Relaxed crystal structures

Cs2NaLaI6 (Fm-3m), relaxed in PBE:
{"group": "Fm-3m", "cell": {"a": 12.641}, "sites": [["Cs", "8c", 0.25, 0.25, 0.25], ["Na", "4b", 0.5, 0.5, 0.5], ["La", "4a", 0, 0, 0], ["I", "24e", 0.2494, 0, 0]]}

Cs4NaI3 (Pm-3m), relaxed in PBE:
{"group": "Pm-3m", "cell": {"a": 8.015}, "sites": [["Na", "1a", 0, 0, 0], ["I", "3c", 0, 0.5, 0.5], ["Cs", "1b", 0.5, 0.5, 0.5], ["Cs", "3d", 0.5, 0, 0]]}

NaInI4 (I-4), relaxed in PBE:
{"group": "I-4", "cell": {"a": 7.482, "c": 11.655}, "sites": [["Na", "2a", 0, 0, 0], ["In", "2c", 0, 0.5, 0.25], ["I", "8g", 0.2315, 0.2991, 0.1172]]}

Na4In3I13 (P-43m), relaxed in PBE:
{"group": "P-43m", "cell": {"a": 12.712}, "sites": [["I", "1a", 0, 0, 0], ["Na", "4e", 0.1389, 0.1389, 0.1389], ["In", "3d", 0.5, 0, 0], ["I", "12i", 0.1304, 0.1304, 0.3846]]}

NaInI4 (F222), relaxed in PBE:
{"group": "F222", "cell": {"a": 28.452, "b": 13.237, "c": 18.004}, "sites": [["In", "4a", 0, 0, 0], ["Na", "8g", 0, 0, 0.2172], ["Na", "4c", 0.25, 0.25, 0.25], ["In", "8j", 0.1128, 0.25, 0.25], ["I", "16k", 0.0572, 0.1232, 0.3347], ["I", "16k", 0.0549, 0.8832, 0.0932], ["I", "16k", 0.1716, 0.1408, 0.1576]]}

NaI4Br5 (I-4), relaxed in PBE:
{"group": "I-4", "cell": {"a": 8.938, "c": 17.349}, "sites": [["Na", "2a", 0, 0, 0], ["Br", "2c", 0, 0.5, 0.25], ["Br", "8g", 0.2854, 0.0661, 0.0738], ["I", "8g", 0.1525, 0.2696, 0.1553]]}

NaAuI4 (F222), relaxed in PBE:
{"group": "F222", "cell": {"a": 28.509, "b": 12.237, "c": 20.789}, "sites": [["Au", "4a", 0, 0, 0], ["Na", "8g", 0, 0, 0.2053], ["Na", "4c", 0.25, 0.25, 0.25], ["Au", "8j", 0.1006, 0.25, 0.25], ["I", "16k", 0.0342, 0.1491, 0.3183], ["I", "16k", 0.0674, 0.996, 0.089], ["I", "16k", 0.1653, 0.1448, 0.3189]]}

NaTlI4 (F222), relaxed in PBE:
{"group": "F222", "cell": {"a": 28.65, "b": 13.279, "c": 18.439}, "sites": [["Tl", "4a", 0, 0, 0], ["Na", "8g", 0, 0, 0.214], ["Na", "4c", 0.25, 0.25, 0.25], ["Tl", "8j", 0.1124, 0.25, 0.25], ["I", "16k", 0.0556, 0.1181, 0.3326], ["I", "16k", 0.0554, 0.8818, 0.0948], ["I", "16k", 0.1732, 0.1416, 0.1569]]}

NaAlI4 (F222), relaxed in PBE:
{"group": "F222", "cell": {"a": 27.623, "b": 12.694, "c": 18.614}, "sites": [["Al", "4a", 0, 0, 0], ["Na", "8g", 0, 0, 0.2053], ["Na", "4c", 0.25, 0.25, 0.25], ["Al", "8j", 0.1121, 0.25, 0.25], ["I", "16k", 0.0589, 0.1229, 0.3229], ["I", "16k", 0.0535, 0.8837, 0.0807], ["I", "16k", 0.1663, 0.1468, 0.1623]]}
